Relaxed structures from a DFT study of interstitial H in amorphous Ga-Zn oxide (Ga:Zn = 1:2)

They can include metastable forms and reference structures, such as a clean host or a free molecule. Learned potentials proposed many of the starting structures, and made any amorphous part.

A periodic cell (Ga24HO84Zn48, charge +1), relaxed in HSE06:
157
Lattice="12.5613 0 0 0 12.5613 0 0 0 12.5613" pbc="T T T"
O 1.994 2.957 0.075
Zn 0.41 4.045 0.127
O 4.763 2.689 0.155
O 5.43 11.97 0.339
O 6.511 9.302 0.424
Ga 7 11.059 0.415
O 2.275 12.116 0.41
Zn 6.488 3.561 0.536
O 7.59 1.733 0.697
O 2.982 9.459 0.667
O 11.399 10.898 0.728
Ga 8.916 6.407 0.978
O 10.458 7.377 1.042
O 0.651 7.753 0.954
Zn 4.749 8.979 1.24
O 9.115 4.558 1.278
Zn 3.365 2.644 1.498
O 8.31 11.509 1.598
Zn 0.735 11.598 1.566
Zn 3.929 11.854 1.552
Zn 10.804 3.749 1.712
O 12.346 5.03 1.789
Ga 10.098 11.396 1.947
Ga 11.975 6.852 1.963
O 4.622 7.272 2.025
Zn 1.805 8.86 2.103
O 6.425 4.489 2.18
Zn 6.191 6.387 2.18
Ga 7.987 0.852 2.302
O 9.972 0.653 2.436
O 0.412 0.762 2.529
O 8.012 6.894 2.485
O 3.605 0.932 2.674
O 4.502 10.364 2.713
Ga 8.115 4.234 2.831
O 6.531 0.046 3.146
O 2.205 3.108 3.06
O 1.341 10.659 3.153
Ga 11.409 1.21 3.44
O 7.974 2.456 3.385
Zn 0.508 4.187 3.398
O 10.543 10.447 3.438
Ga 1.938 1.269 3.451
O 11.409 3.049 3.515
O 12.121 7.358 3.688
Ga 5.915 10.979 3.738
Zn 3.933 7.248 3.781
O 2.224 8.119 3.864
Zn 4.986 0.866 4.073
O 9.15 4.891 4.197
O 7.097 9.684 4.197
Zn 8.724 6.766 4.296
Zn 3.053 10.344 4.26
Zn 12.283 11.043 4.265
Zn 3.107 4.193 4.383
O 4.466 5.487 4.463
Zn 8.987 10.205 4.536
O 1.421 5.179 4.724
Ga 1.064 6.971 4.852
O 11.499 0.268 5.019
O 4.634 11.611 4.962
Zn 10.299 3.623 5.089
Zn 11.363 8.47 5.132
O 1.85 0.897 5.198
Ga 7.517 2.521 5.185
O 6.953 6.757 5.219
O 4.657 8.469 5.269
O 9.429 8.352 5.352
Ga 6.452 8.484 5.391
O 5.951 1.673 5.465
Ga 5.745 5.49 5.723
O 12.382 9.954 5.829
O 8.519 11.5 5.844
O 9.148 2.239 5.91
Zn 9.707 0.358 6.098
O 6.84 4.07 6.136
O 3.382 3.435 6.221
O 12.157 6.988 6.237
O 2.802 10.219 6.399
O 2.266 7.178 6.456
Ga 2.514 1.831 6.599
Ga 3.509 8.501 6.686
Zn 12.436 0.596 6.756
Zn 5.164 2.69 6.831
O 11.253 4.066 6.751
Zn 2.9 5.311 6.881
Zn 4.325 11.713 6.851
Ga 11.011 5.836 7.126
O 9.195 6.221 7.14
Ga 8.887 8.04 7.11
O 7.143 8.735 7.135
Ga 1.062 10.317 7.101
Zn 7.431 10.864 7.221
O 4.841 5.757 7.386
O 3.867 0.934 7.479
Zn 7.993 4.772 7.577
O 10.707 0.883 7.721
O 1.043 2.01 7.661
Zn 0.749 7.079 7.924
O 0.827 11.905 7.923
Zn 10.207 2.749 8.035
Zn 0.337 3.749 8.063
O 5.762 11.297 8.177
O 1.583 5.201 8.283
O 4.281 8.464 8.357
O 1.039 8.991 8.428
Zn 6.094 7.615 8.592
O 9.632 8.663 8.645
O 5.492 3.105 8.676
O 8.582 3.443 8.748
O 11.651 6.29 8.789
O 8.499 11.356 8.824
Ga 5.144 4.866 9.014
Zn 1.355 0.711 9.217
Zn 10.084 0.019 9.276
Zn 4.465 1.369 9.285
O 6.788 5.803 9.284
O 11.607 3.278 9.443
Zn 5.142 9.999 9.505
Zn 2.703 8.844 9.587
Zn 7.213 2.606 9.71
Zn 6.928 12.089 9.666
Zn 12.41 9.647 9.804
Zn 10.376 7.362 9.887
Ga 9.231 10.022 9.873
Zn 2.134 5.584 10.111
O 6.586 8.811 10.058
O 10.877 10.896 10.053
O 6.125 1.103 10.295
O 2.86 1.549 10.288
O 3.892 4.817 10.322
Zn 11.383 4.944 10.332
O 3.514 10.448 10.345
O 9.691 5.782 10.738
O 2.139 7.431 10.677
O 9.606 1.098 10.842
Ga 7.944 5.378 10.754
O 0.23 0.696 10.885
Zn 11.383 2.001 10.868
O 11.754 8.191 11.023
Zn 3.485 3.213 11.274
O 0.834 10.358 11.303
O 7.497 3.722 11.399
O 0.475 5.455 11.358
O 9.087 9.023 11.426
O 7.852 11.54 11.377
Zn 11.955 11.656 11.534
H 8.498 12.279 11.463
Ga 0.675 7.326 11.733
Ga 7.348 8.386 11.654
Ga 2.528 10.558 11.87
Zn 1.802 1.135 11.95
Zn 9.067 2.488 12.134
O 7.574 6.613 12.188
Zn 5.885 1.119 12.255
O 11.116 3.067 12.493
Zn 10.791 9.011 12.534

A periodic cell (Ga24HO84Zn48, charge +1), relaxed in r2SCAN:
157
Lattice="12.5613 0 0 0 12.5613 0 0 0 12.5613" pbc="T T T"
O 4.701 2.626 0.033
Zn 0.49 4.063 0.082
Zn 10.796 8.972 0.051
Ga 6.961 11.015 0.292
O 5.358 11.901 0.311
Zn 6.389 3.53 0.4
O 2.27 12.116 0.419
O 7.467 1.623 0.641
O 6.542 9.251 0.605
O 2.955 9.418 0.659
O 11.424 10.866 0.736
Ga 8.85 6.37 0.977
O 0.591 7.782 0.977
O 10.375 7.353 1.136
O 9.131 4.477 1.167
Zn 4.728 8.948 1.241
Zn 3.316 2.62 1.387
O 8.319 11.591 1.37
Zn 0.73 11.601 1.567
Zn 3.903 11.84 1.589
Zn 10.857 3.727 1.713
O 12.381 5.028 1.786
Ga 10.057 11.372 1.901
Ga 11.941 6.83 1.988
O 4.539 7.232 1.996
O 6.356 4.312 2.099
Zn 1.775 8.871 2.101
Zn 5.982 6.17 2.227
Ga 7.977 0.814 2.306
O 9.949 0.639 2.398
O 0.408 0.798 2.462
O 7.896 6.52 2.546
O 3.596 0.928 2.682
O 4.437 10.326 2.716
Ga 8.085 4.281 2.771
O 2.216 3.129 2.977
O 6.529 12.554 3.128
O 1.27 10.65 3.161
O 7.979 2.454 3.317
Ga 11.398 1.199 3.388
Ga 1.917 1.298 3.424
Zn 0.527 4.188 3.407
O 10.417 10.424 3.42
O 11.424 3.044 3.51
O 12.081 7.335 3.718
Ga 5.863 10.936 3.732
Zn 3.908 7.293 3.778
O 2.185 8.139 3.864
Zn 4.989 0.861 4.07
O 9.164 4.855 4.176
O 7.066 9.67 4.21
Zn 12.182 10.96 4.229
Zn 3.175 4.205 4.286
O 4.56 5.485 4.288
Zn 2.994 10.305 4.258
Zn 8.649 6.711 4.396
Zn 8.925 10.219 4.63
O 1.467 5.168 4.726
O 11.451 0.217 4.939
Ga 1.03 6.964 4.859
O 4.58 11.611 4.938
Ga 7.522 2.561 5.13
Zn 10.318 3.634 5.104
O 1.684 1.001 5.194
Zn 11.279 8.402 5.18
O 4.6 8.512 5.248
O 6.91 6.802 5.319
O 5.976 1.666 5.437
O 9.354 8.355 5.407
Ga 6.401 8.543 5.485
Ga 5.699 5.484 5.699
O 12.264 9.931 5.843
O 9.144 2.247 5.883
Zn 9.688 0.382 6.039
O 8.495 11.507 5.965
O 3.408 3.418 6.122
O 6.849 4.091 6.084
O 12.119 6.961 6.272
O 2.193 7.159 6.424
O 2.7 10.23 6.372
Zn 12.53 0.687 6.55
Ga 2.539 1.856 6.579
Ga 3.426 8.488 6.664
O 11.217 4.075 6.795
Zn 2.772 5.25 6.811
Zn 4.3 11.585 6.834
Zn 5.174 2.605 6.853
Ga 0.965 10.287 7.109
Ga 10.955 5.851 7.191
O 9.151 6.278 7.179
Ga 8.797 8.111 7.203
O 7.075 8.842 7.207
O 4.697 5.687 7.276
O 3.851 0.87 7.394
Zn 7.95 4.813 7.545
Zn 7.373 11.249 7.463
O 10.807 0.94 7.601
O 1.083 1.998 7.685
O 0.531 11.87 7.941
Zn 0.729 7.088 7.958
Zn 10.144 2.717 8.06
Zn 0.278 3.7 8.097
O 1.502 5.185 8.272
O 4.207 8.397 8.283
O 5.64 11.48 8.262
O 1.077 8.984 8.439
Zn 5.995 7.789 8.619
O 5.456 3.103 8.654
O 8.548 3.488 8.73
Zn 10.796 12.027 8.705
O 9.453 8.715 8.797
Ga 5.075 4.875 8.91
O 11.573 6.37 8.854
O 8.753 11.606 8.859
Zn 1.37 0.655 9.171
Zn 4.672 0.766 9.187
O 6.707 5.873 9.172
O 11.537 3.251 9.482
Zn 2.935 8.908 9.632
Zn 7.116 2.697 9.665
Zn 12.463 9.502 9.859
Zn 10.269 7.406 10.011
Ga 9.051 10.137 10.032
Zn 5.655 10.505 9.995
Zn 2.152 5.63 10.077
O 10.908 10.779 10.121
O 2.997 1.263 10.214
O 6.462 8.72 10.201
Zn 8.128 0.248 10.315
O 6.291 1.053 10.281
O 3.852 4.769 10.257
Zn 11.43 4.98 10.311
O 3.752 10.487 10.438
O 2.153 7.494 10.638
Ga 7.802 5.534 10.663
O 0.157 0.683 10.83
O 9.624 5.684 10.799
Zn 11.245 1.914 10.888
Zn 3.502 3.044 11.009
O 9.316 1.524 11.143
O 11.749 8.152 11.103
O 7.475 11.082 11.06
O 0.945 10.39 11.216
O 7.387 3.863 11.336
O 0.518 5.492 11.337
O 9.115 8.952 11.516
Zn 12.028 11.593 11.55
Ga 0.732 7.342 11.757
Ga 7.329 8.407 11.751
Zn 1.792 1.072 11.866
Zn 9.287 3.405 11.879
Ga 2.622 10.577 11.866
Zn 5.661 1.017 12.107
O 7.517 6.612 12.213
O 11.231 3.22 12.419
H 8.192 1.462 12.541
O 2.005 2.906 12.474

A periodic cell (Ga24HO84Zn48, charge +1), relaxed in HSE06:
157
Lattice="12.5613 0 0 0 12.5613 0 0 0 12.5613" pbc="T T T"
O 4.704 2.623 0.046
Zn 10.798 8.971 0.044
Zn 0.497 4.071 0.08
Ga 6.963 11.014 0.297
O 5.37 11.907 0.324
Zn 6.378 3.541 0.404
O 2.266 12.117 0.412
O 7.475 1.625 0.641
O 6.542 9.254 0.601
O 2.96 9.442 0.669
O 11.415 10.875 0.736
Ga 8.871 6.378 0.972
O 0.607 7.767 0.974
O 10.4 7.349 1.127
O 9.137 4.488 1.17
Zn 4.726 8.948 1.246
Zn 3.311 2.611 1.396
O 8.323 11.595 1.367
Zn 0.736 11.603 1.571
Zn 3.902 11.833 1.585
Zn 10.864 3.741 1.706
O 12.388 5.032 1.785
Ga 10.054 11.378 1.904
Ga 11.957 6.833 1.988
O 4.548 7.23 1.994
O 6.377 4.361 2.084
Zn 1.781 8.864 2.101
Zn 6.038 6.231 2.186
Ga 7.974 0.811 2.303
O 9.943 0.639 2.406
O 0.409 0.793 2.474
O 7.927 6.577 2.528
O 3.588 0.922 2.685
O 4.442 10.329 2.723
Ga 8.089 4.274 2.761
O 2.214 3.117 2.988
O 6.543 12.54 3.138
O 1.269 10.644 3.159
O 7.953 2.458 3.305
Ga 11.397 1.199 3.383
Ga 1.917 1.292 3.431
Zn 0.528 4.178 3.397
O 10.408 10.436 3.421
O 11.42 3.04 3.502
O 12.088 7.337 3.715
Ga 5.865 10.929 3.738
Zn 3.912 7.27 3.775
O 2.191 8.123 3.86
Zn 4.997 0.841 4.066
O 9.15 4.857 4.162
O 7.06 9.67 4.231
Zn 12.178 10.955 4.231
Zn 3.151 4.199 4.309
O 4.533 5.475 4.318
Zn 2.999 10.294 4.259
Zn 8.639 6.716 4.386
Zn 8.921 10.213 4.643
O 1.449 5.165 4.72
O 11.457 0.223 4.931
Ga 1.033 6.957 4.852
O 4.589 11.604 4.943
Ga 7.509 2.569 5.12
Zn 10.307 3.635 5.093
O 1.692 1.003 5.198
Zn 11.282 8.395 5.185
O 6.894 6.796 5.291
O 4.597 8.504 5.251
O 5.96 1.692 5.422
O 9.358 8.351 5.418
Ga 6.394 8.531 5.488
Ga 5.695 5.482 5.699
O 12.27 9.927 5.842
O 9.132 2.247 5.852
Zn 9.693 0.394 6.018
O 8.505 11.511 5.976
O 3.389 3.419 6.142
O 6.847 4.096 6.079
O 12.114 6.949 6.264
O 2.19 7.157 6.416
O 2.7 10.223 6.374
Zn 12.528 0.681 6.553
Ga 2.532 1.854 6.587
Ga 3.421 8.483 6.658
Zn 5.16 2.618 6.847
O 11.208 4.078 6.788
Zn 2.783 5.262 6.833
Zn 4.296 11.594 6.836
Ga 0.968 10.283 7.106
Ga 10.95 5.849 7.187
O 9.149 6.272 7.178
Ga 8.791 8.099 7.204
O 7.067 8.801 7.205
O 4.711 5.673 7.288
O 3.85 0.877 7.394
Zn 7.953 4.8 7.546
Zn 7.381 11.28 7.471
O 10.801 0.933 7.594
O 1.078 1.999 7.685
Zn 0.721 7.087 7.942
O 0.538 11.864 7.932
Zn 10.156 2.717 8.061
Zn 0.277 3.706 8.089
O 1.501 5.193 8.281
O 4.196 8.38 8.276
O 5.644 11.479 8.259
O 1.074 8.981 8.432
Zn 5.987 7.785 8.626
O 5.462 3.099 8.652
O 8.546 3.464 8.715
Zn 10.775 12.009 8.683
O 11.567 6.369 8.844
O 9.442 8.71 8.795
Ga 5.082 4.865 8.92
O 8.752 11.604 8.877
Zn 1.355 0.662 9.171
Zn 4.67 0.792 9.188
O 6.703 5.865 9.192
O 11.54 3.258 9.479
Zn 2.941 8.901 9.631
Zn 7.114 2.707 9.675
Zn 12.474 9.5 9.864
Zn 10.272 7.405 10.005
Ga 9.057 10.13 10.031
Zn 5.649 10.5 9.991
Zn 2.162 5.639 10.081
O 10.909 10.77 10.109
O 2.991 1.272 10.213
O 6.45 8.715 10.21
Zn 8.125 0.238 10.339
O 6.295 1.054 10.285
O 3.854 4.76 10.256
Zn 11.432 4.987 10.307
O 3.746 10.48 10.446
O 2.156 7.497 10.649
Ga 7.799 5.542 10.675
O 0.146 0.684 10.832
O 9.618 5.684 10.788
Zn 11.246 1.928 10.893
Zn 3.499 3.047 11.032
O 11.755 8.146 11.101
O 7.478 11.069 11.07
O 9.315 1.526 11.155
O 0.943 10.391 11.223
O 7.388 3.874 11.343
O 0.523 5.493 11.335
O 9.114 8.953 11.512
Zn 12.018 11.586 11.538
Ga 7.33 8.417 11.749
Ga 0.733 7.336 11.756
Zn 1.787 1.071 11.855
Zn 9.283 3.404 11.884
Ga 2.616 10.577 11.867
Zn 5.673 1.02 12.115
O 7.533 6.626 12.216
O 11.234 3.234 12.415
H 8.197 1.467 12.543
O 2.006 2.9 12.486

A periodic cell (Ga24HO84Zn48, charge -1), relaxed in r2SCAN:
157
Lattice="12.5613 0 0 0 12.5613 0 0 0 12.5613" pbc="T T T"
Zn 0.413 3.981 0.041
O 4.758 2.696 0.08
Ga 6.965 10.966 0.314
O 5.421 11.954 0.322
O 2.274 12.09 0.432
Zn 6.488 3.58 0.496
O 6.529 9.201 0.601
O 7.599 1.764 0.661
O 2.927 9.382 0.671
O 11.418 10.878 0.737
Ga 8.902 6.36 0.968
O 0.62 7.727 0.953
O 10.425 7.356 1.062
O 9.131 4.511 1.259
Zn 4.709 8.949 1.265
Zn 3.33 2.693 1.372
O 8.324 11.586 1.364
Zn 0.72 11.592 1.57
Zn 3.942 11.883 1.558
Zn 10.802 3.675 1.669
O 12.341 4.974 1.718
Ga 11.949 6.796 1.949
Ga 10.051 11.376 1.911
O 4.542 7.204 1.974
Zn 1.771 8.826 2.115
O 6.394 4.45 2.164
Zn 6.127 6.359 2.196
Ga 7.988 0.882 2.26
O 9.959 0.641 2.409
O 0.406 0.794 2.468
O 7.978 6.728 2.516
O 3.604 0.994 2.607
O 4.459 10.363 2.687
Ga 8.11 4.303 2.828
O 2.21 3.163 2.958
O 6.547 0.054 3.109
O 1.27 10.635 3.16
Ga 11.401 1.201 3.412
Ga 1.934 1.327 3.389
O 8.019 2.493 3.37
Zn 0.489 4.176 3.356
O 10.436 10.437 3.429
O 11.387 3.045 3.499
O 12.038 7.272 3.69
Ga 5.865 11.004 3.745
Zn 3.919 7.258 3.764
O 2.148 8.021 3.82
Zn 5.013 0.969 3.996
O 7.067 9.692 4.126
O 9.137 4.941 4.23
Zn 3.001 10.438 4.23
Zn 12.189 10.996 4.245
Zn 3.112 4.202 4.353
O 4.481 5.485 4.415
Zn 8.605 6.816 4.386
Zn 8.904 10.258 4.62
O 1.377 5.112 4.726
Ga 1.011 6.914 4.85
O 4.48 11.771 4.818
O 11.459 0.24 4.976
O 1.692 1.028 5.149
Zn 10.305 3.678 5.088
Zn 11.298 8.425 5.127
Ga 7.533 2.629 5.173
O 4.577 8.49 5.184
O 6.854 6.951 5.251
O 5.963 1.758 5.406
O 9.382 8.408 5.415
Ga 6.357 8.744 5.573
Ga 5.744 5.579 5.709
O 12.304 9.931 5.822
O 9.154 2.294 5.934
O 8.472 11.565 5.928
Zn 9.681 0.398 6.085
O 6.891 4.182 6.091
O 3.382 3.429 6.182
O 12.142 6.998 6.251
O 2.732 10.222 6.3
H 5.938 10.461 6.295
O 2.214 7.133 6.416
Zn 12.5 0.643 6.637
Ga 2.535 1.82 6.567
Ga 3.438 8.491 6.611
O 11.266 4.089 6.755
Zn 4.447 11.587 6.77
Zn 5.129 2.561 6.885
Zn 2.883 5.284 6.873
Ga 1.021 10.296 7.072
Ga 11.003 5.861 7.161
O 9.202 6.265 7.16
Ga 8.855 8.089 7.2
O 7.122 8.669 7.316
O 3.886 0.871 7.364
O 4.792 5.749 7.35
Zn 7.23 11.13 7.364
O 10.791 0.954 7.65
Zn 7.949 4.857 7.593
O 1.092 1.999 7.686
O 0.747 11.898 7.88
Zn 10.162 2.771 8.021
Zn 0.34 3.73 8.037
Zn 0.769 7.104 7.952
O 1.558 5.199 8.281
O 4.197 8.425 8.251
O 1.067 9.013 8.435
O 5.558 11.58 8.462
O 5.506 3.107 8.644
Zn 5.96 7.696 8.625
O 8.593 3.535 8.766
O 11.631 6.375 8.818
O 9.562 8.742 8.752
O 8.57 11.492 8.804
Ga 5.143 4.863 8.957
Zn 10.375 12.388 9.06
Zn 1.448 0.632 9.16
Zn 4.666 0.636 9.25
O 6.789 5.796 9.25
O 11.597 3.314 9.424
Zn 7.152 2.694 9.648
Zn 2.903 8.887 9.597
Zn 12.406 9.613 9.802
Zn 10.316 7.437 9.96
Ga 9.03 10.095 10
Zn 5.604 10.408 10.032
Zn 2.162 5.58 10.105
O 10.828 10.853 10.147
O 3.045 1.256 10.227
Zn 7.909 0.123 10.27
O 3.88 4.746 10.27
Zn 11.39 4.995 10.295
O 6.341 8.606 10.251
O 6.278 1.131 10.365
O 3.699 10.432 10.474
O 2.143 7.457 10.615
O 9.551 1.14 10.667
Ga 7.946 5.386 10.715
O 0.234 0.679 10.812
Zn 11.379 1.974 10.773
O 9.702 5.801 10.782
Zn 3.595 3.009 11.026
O 11.774 8.203 11.058
O 7.426 10.973 11.075
O 0.888 10.409 11.226
O 0.491 5.456 11.338
O 7.511 3.734 11.383
O 9.085 8.906 11.48
Zn 11.986 11.645 11.549
Ga 0.71 7.328 11.721
Ga 7.307 8.325 11.745
Zn 1.847 1.051 11.871
Ga 2.564 10.533 11.884
Zn 9.064 2.518 12.077
O 7.542 6.535 12.222
Zn 5.882 1.117 12.269
O 11.1 2.985 12.443
O 1.998 2.9 12.456
Zn 10.781 8.989 12.56

A periodic cell (Ga24HO84Zn48, charge -1), relaxed in HSE06:
157
Lattice="12.5613 0 0 0 12.5613 0 0 0 12.5613" pbc="T T T"
Zn 0.424 3.988 0.043
O 4.764 2.699 0.086
Ga 6.964 10.969 0.325
O 5.431 11.963 0.337
O 2.272 12.088 0.427
Zn 6.49 3.58 0.492
O 6.528 9.207 0.599
O 7.604 1.767 0.665
O 2.929 9.395 0.682
O 11.413 10.889 0.738
O 0.622 7.718 0.948
Ga 8.9 6.38 0.991
O 10.433 7.356 1.064
O 9.136 4.538 1.278
Zn 4.709 8.948 1.275
Zn 3.331 2.691 1.375
O 8.33 11.593 1.359
Zn 0.727 11.596 1.577
Zn 3.942 11.884 1.558
Zn 10.804 3.696 1.662
O 12.348 4.979 1.716
Ga 11.954 6.798 1.949
Ga 10.051 11.385 1.912
O 4.546 7.204 1.976
Zn 1.773 8.814 2.116
O 6.413 4.468 2.152
Zn 6.139 6.37 2.18
Ga 7.986 0.878 2.259
O 9.957 0.644 2.414
O 0.408 0.794 2.48
O 7.976 6.787 2.512
O 3.601 0.996 2.611
O 4.462 10.37 2.695
Ga 8.111 4.285 2.826
O 2.213 3.159 2.962
O 6.559 0.04 3.117
O 1.271 10.633 3.161
Zn 0.492 4.167 3.348
Ga 11.4 1.205 3.408
Ga 1.937 1.33 3.39
O 7.998 2.489 3.369
O 10.429 10.452 3.429
O 11.384 3.045 3.492
O 12.039 7.269 3.687
Zn 3.918 7.242 3.765
O 2.144 7.994 3.811
Ga 5.864 10.998 3.756
Zn 5.026 0.956 3.995
O 7.061 9.691 4.141
O 9.118 4.941 4.222
Zn 3.004 10.448 4.232
Zn 12.184 10.995 4.248
Zn 3.099 4.203 4.365
O 4.48 5.474 4.425
Zn 8.584 6.818 4.381
Zn 8.899 10.253 4.628
O 1.366 5.106 4.721
Ga 1.009 6.902 4.842
O 4.485 11.769 4.822
O 11.465 0.248 4.97
O 1.704 1.031 5.146
Zn 10.295 3.68 5.078
Zn 11.299 8.418 5.131
Ga 7.525 2.635 5.174
O 4.575 8.478 5.186
O 6.846 6.949 5.267
O 5.953 1.781 5.399
O 9.385 8.404 5.42
Ga 6.349 8.741 5.58
Ga 5.74 5.575 5.714
O 12.311 9.927 5.82
O 9.149 2.29 5.909
O 8.479 11.562 5.94
Zn 9.684 0.403 6.072
O 6.893 4.187 6.09
O 3.367 3.428 6.188
O 12.14 6.987 6.241
O 2.732 10.211 6.298
H 5.926 10.442 6.296
O 2.211 7.129 6.407
Zn 12.496 0.638 6.643
Ga 2.528 1.819 6.567
Ga 3.433 8.483 6.604
O 11.259 4.096 6.748
Zn 4.433 11.589 6.777
Zn 5.113 2.569 6.881
Zn 2.887 5.288 6.888
Ga 1.024 10.292 7.068
Ga 10.999 5.862 7.157
O 9.204 6.266 7.164
Ga 8.85 8.084 7.196
O 7.123 8.661 7.315
O 3.881 0.881 7.362
O 4.795 5.73 7.357
Zn 7.23 11.134 7.367
O 10.786 0.946 7.646
Zn 7.952 4.854 7.597
O 1.089 2.002 7.68
Zn 0.766 7.105 7.934
O 0.769 11.897 7.865
Zn 10.173 2.769 8.013
Zn 0.337 3.734 8.029
O 4.186 8.4 8.242
O 1.557 5.202 8.287
O 1.07 9.013 8.428
O 5.555 11.583 8.462
O 5.509 3.106 8.642
Zn 5.96 7.704 8.63
O 8.591 3.51 8.74
O 9.56 8.737 8.744
O 11.635 6.374 8.806
O 8.563 11.482 8.823
Ga 5.146 4.856 8.964
Zn 10.351 12.394 9.064
Zn 1.443 0.64 9.156
Zn 4.677 0.654 9.242
O 6.784 5.787 9.266
O 11.599 3.315 9.421
Zn 2.912 8.878 9.597
Zn 7.151 2.707 9.65
Zn 12.421 9.609 9.807
Zn 10.326 7.436 9.946
Ga 9.048 10.086 9.99
Zn 5.602 10.415 10.043
Zn 2.169 5.589 10.106
O 10.836 10.847 10.132
O 3.047 1.26 10.225
Zn 7.907 0.106 10.291
O 3.88 4.74 10.268
Zn 11.392 4.999 10.283
O 6.336 8.606 10.257
O 6.291 1.135 10.366
O 3.697 10.418 10.489
O 2.142 7.459 10.626
O 9.558 1.129 10.665
Ga 7.943 5.4 10.728
O 9.695 5.801 10.745
O 0.23 0.679 10.809
Zn 11.383 1.983 10.777
Zn 3.593 3.011 11.041
O 11.778 8.198 11.056
O 7.415 10.965 11.089
O 0.89 10.411 11.23
O 0.491 5.455 11.337
O 7.525 3.743 11.385
O 9.085 8.919 11.475
Zn 11.98 11.639 11.538
Ga 0.708 7.32 11.721
Ga 7.31 8.343 11.744
Zn 1.848 1.045 11.858
Ga 2.561 10.528 11.89
Zn 9.065 2.507 12.07
O 7.562 6.555 12.224
Zn 5.885 1.119 12.267
O 11.098 2.988 12.445
O 2 2.891 12.462
Zn 10.781 8.983 12.554

A periodic cell (Ga24HO84Zn48, charge -1), relaxed in r2SCAN:
157
Lattice="12.5613 0 0 0 12.5613 0 0 0 12.5613" pbc="T T T"
O 4.787 2.643 0.128
Zn 0.645 4.096 0.128
O 11.982 2.589 0.333
Ga 6.927 10.952 0.277
O 5.368 11.913 0.324
O 2.222 12.196 0.395
Zn 6.423 3.614 0.519
O 7.528 1.735 0.611
O 6.515 9.182 0.563
O 2.953 9.531 0.627
O 11.409 10.89 0.712
O 0.677 7.77 0.926
Ga 8.966 6.401 0.986
O 10.493 7.394 1.005
Zn 4.686 8.946 1.207
O 9.273 4.582 1.338
O 8.306 11.567 1.311
Zn 3.352 2.593 1.419
Zn 10.903 3.625 1.461
Zn 0.708 11.607 1.54
Zn 3.866 11.828 1.545
O 12.384 5.056 1.746
Ga 11.995 6.851 1.935
Ga 10.036 11.376 1.885
O 4.618 7.22 1.973
O 6.518 4.555 2.14
Zn 1.775 8.901 2.067
Ga 7.964 0.853 2.207
Zn 6.264 6.471 2.163
O 9.916 0.626 2.405
O 8.081 6.924 2.504
O 0.376 0.695 2.583
O 3.577 0.902 2.683
O 4.451 10.328 2.693
Ga 8.197 4.23 2.817
O 2.176 3.092 2.982
O 6.54 0.012 3.084
O 1.286 10.625 3.124
O 7.954 2.448 3.33
Ga 11.35 1.215 3.41
Ga 1.901 1.27 3.449
Zn 0.442 4.148 3.352
O 10.429 10.447 3.412
O 11.366 3.046 3.527
Zn 3.918 7.207 3.728
O 12.091 7.393 3.663
Ga 5.883 10.957 3.694
O 2.21 8.091 3.802
Zn 4.992 0.857 4.04
O 7.072 9.681 4.182
Zn 3.024 10.261 4.216
Zn 12.205 11.033 4.211
Zn 3.064 4.169 4.337
O 9.102 4.888 4.28
O 4.44 5.45 4.404
Zn 8.689 6.771 4.356
Zn 8.927 10.258 4.611
O 1.37 5.15 4.67
Ga 1.022 6.952 4.81
O 4.616 11.612 4.92
O 11.416 0.234 4.982
Ga 7.51 2.571 5.148
Zn 10.312 3.628 5.125
Zn 11.298 8.452 5.131
O 1.707 0.967 5.217
O 6.881 6.788 5.186
O 4.595 8.493 5.19
O 5.938 1.704 5.406
O 9.37 8.399 5.393
Ga 6.394 8.524 5.42
Ga 5.711 5.47 5.686
O 12.312 9.957 5.795
O 9.123 2.244 5.895
O 8.418 11.549 5.915
Zn 9.67 0.375 6.116
O 6.847 4.093 6.121
O 3.356 3.422 6.177
O 12.118 6.989 6.224
O 2.729 10.198 6.303
O 2.2 7.14 6.386
Zn 12.479 0.644 6.636
Ga 2.496 1.837 6.617
Ga 3.443 8.464 6.62
O 11.21 4.092 6.819
Zn 4.253 11.582 6.804
Zn 5.12 2.563 6.859
Zn 2.848 5.276 6.855
O 9.15 6.287 7.148
Ga 1.007 10.309 7.066
Ga 10.962 5.878 7.156
Ga 8.791 8.116 7.162
O 7.043 8.782 7.162
O 4.768 5.749 7.314
O 3.852 0.867 7.394
Zn 7.289 11.202 7.391
Zn 7.954 4.826 7.585
O 10.779 0.957 7.656
O 1.047 2.028 7.706
Zn 0.744 7.107 7.929
O 0.768 11.912 7.87
Zn 10.181 2.755 8.138
Zn 0.302 3.748 8.118
O 1.543 5.219 8.28
O 4.196 8.417 8.254
O 5.577 11.43 8.253
O 1.072 9.012 8.413
O 5.409 3.113 8.629
Zn 5.966 7.695 8.576
O 9.479 8.749 8.716
O 8.531 3.466 8.755
O 11.613 6.396 8.804
O 8.601 11.523 8.808
Ga 5.122 4.886 8.944
Zn 4.576 0.632 9.239
Zn 1.365 0.674 9.202
O 6.776 5.816 9.193
Zn 10.416 12.485 9.166
O 11.59 3.305 9.52
Zn 7.036 2.676 9.598
Zn 2.898 8.919 9.595
Zn 12.427 9.646 9.781
Zn 10.304 7.477 9.925
Ga 9.05 10.12 9.97
Zn 5.613 10.39 9.969
Zn 2.17 5.601 10.104
O 10.847 10.833 10.122
O 2.989 1.261 10.248
O 6.367 8.585 10.202
Zn 7.878 0.111 10.263
O 6.199 1.058 10.299
O 3.886 4.77 10.275
Zn 11.365 5.028 10.306
O 3.707 10.514 10.39
O 2.166 7.485 10.611
O 9.552 0.996 10.687
Ga 7.903 5.385 10.71
O 9.647 5.84 10.684
O 0.115 0.747 10.773
Zn 3.638 3.01 11.036
O 11.781 8.227 11.022
O 7.342 10.961 11.027
Zn 11.292 2.158 11.109
O 0.901 10.477 11.182
O 7.243 3.783 11.303
O 0.49 5.494 11.336
O 9.086 8.949 11.456
Zn 11.965 11.692 11.53
H 10.027 3.444 11.67
Ga 0.715 7.362 11.696
Ga 7.326 8.322 11.712
Ga 2.577 10.677 11.816
Zn 1.636 1.221 11.914
Zn 8.806 2.465 11.904
Zn 5.814 1.067 12.234
O 7.579 6.545 12.241
O 2.195 2.995 12.447
Zn 10.794 9.034 12.519
